Relaxed crystal structures

CsPbLaF6 (P3), relaxed in r2SCAN+rVV10:
{"group": "P3", "cell": {"a": 6.755, "c": 3.814}, "sites": [["Cs", "1a", 0, 0, 0], ["Pb", "1b", "1/3", "2/3", 0.0774], ["La", "1c", "2/3", "1/3", 0.5237], ["F", "3d", 0.064, 0.6774, 0.5149], ["F", "3d", 0.4457, 0.0956, 0.0246]]}

CsPbF3 (R-3c), relaxed in r2SCAN+rVV10:
{"group": "R-3c", "cell": {"a": 6.819, "c": 16.241}, "sites": [["Cs", "6a", 0, 0, 0.25], ["Pb", "6b", 0, 0, 0], ["F", "18e", 0.4439, 0, 0.25]]}

TlSrF3 (R3c), relaxed in r2SCAN+rVV10:
{"group": "R3c", "cell": {"a": 6.601, "c": 15.424}, "sites": [["Tl", "6a", 0, 0, 0.285], ["Sr", "6a", 0, 0, 0.0227], ["F", "18b", 0.4342, 0.037, 0.2508]]}

RbPbF3 (Pna21), relaxed in r2SCAN+rVV10:
{"group": "Pna2_1", "cell": {"a": 6.681, "b": 6.425, "c": 9.47}, "sites": [["Rb", "4a", 0.0266, 0.9942, 0.26], ["Pb", "4a", 0.0317, 0.4939, 0.0091], ["F", "4a", 0.4379, 0.0823, 0.2776], ["F", "4a", 0.3453, 0.6955, 0.0232], ["F", "4a", 0.2479, 0.7021, 0.4295]]}

TlPbF3 (Pna21), relaxed in r2SCAN+rVV10:
{"group": "Pna2_1", "cell": {"a": 5.771, "b": 6.54, "c": 10.151}, "sites": [["Tl", "4a", 0.0297, 1.0025, 0.26], ["Pb", "4a", -0.0214, 0.5028, 0.0049], ["F", "4a", 0.5417, 0.0814, 0.2896], ["F", "4a", 0.3561, 0.6361, -0.0101], ["F", "4a", 0.3004, 0.7398, 0.4146]]}

Tl2PbHgF6 (R3), relaxed in r2SCAN+rVV10:
{"group": "R3", "cell": {"a": 6.579, "c": 14.465}, "sites": [["Tl", "3a", 0, 0, 0.283], ["Tl", "3a", 0, 0, 0.7774], ["Pb", "3a", 0, 0, 0.0364], ["Hg", "3a", 0, 0, 0.5321], ["F", "9b", 0.4476, 0.0295, 0.2589], ["F", "9b", 0.9368, 0.5642, 0.7521]]}

CsTlPb2F6 (Pmc21), relaxed in r2SCAN+rVV10:
{"group": "Pmc2_1", "cell": {"a": 8.926, "b": 7.036, "c": 6.374}, "sites": [["Cs", "2a", 0, 0.2322, 0], ["Tl", "2b", 0.5, 0.2333, 0.0026], ["Pb", "4c", 0.2613, 0.2652, 0.5097], ["F", "2a", 0, 0.1959, 0.4947], ["F", "2b", 0.5, 0.381, 0.3603], ["F", "4c", 0.1911, 0.4797, 0.2667], ["F", "4c", 0.2853, 0.0731, 0.2123]]}

CsRbPb2F6 (Pmc21), relaxed in r2SCAN+rVV10:
{"group": "Pmc2_1", "cell": {"a": 8.843, "b": 6.933, "c": 6.609}, "sites": [["Cs", "2a", 0, 0.2258, 0], ["Rb", "2b", 0.5, 0.218, 0.0105], ["Pb", "4c", 0.2628, 0.2711, 0.5136], ["F", "2a", 0, 0.2008, 0.5053], ["F", "2b", 0.5, 0.4027, 0.3793], ["F", "4c", 0.1893, 0.4684, 0.2615], ["F", "4c", 0.2895, 0.0328, 0.2677]]}

RbTlPb2F6 (Pmc21), relaxed in r2SCAN+rVV10:
{"group": "Pmc2_1", "cell": {"a": 8.866, "b": 6.859, "c": 6.267}, "sites": [["Rb", "2a", 0, 0.2394, 0], ["Tl", "2b", 0.5, 0.2312, -0.0282], ["Pb", "4c", 0.258, 0.2645, 0.4933], ["F", "2a", 0, 0.1794, 0.4857], ["F", "2b", 0.5, 0.3918, 0.3233], ["F", "4c", 0.1755, 0.4937, 0.2633], ["F", "4c", 0.2713, 0.0848, 0.1765]]}
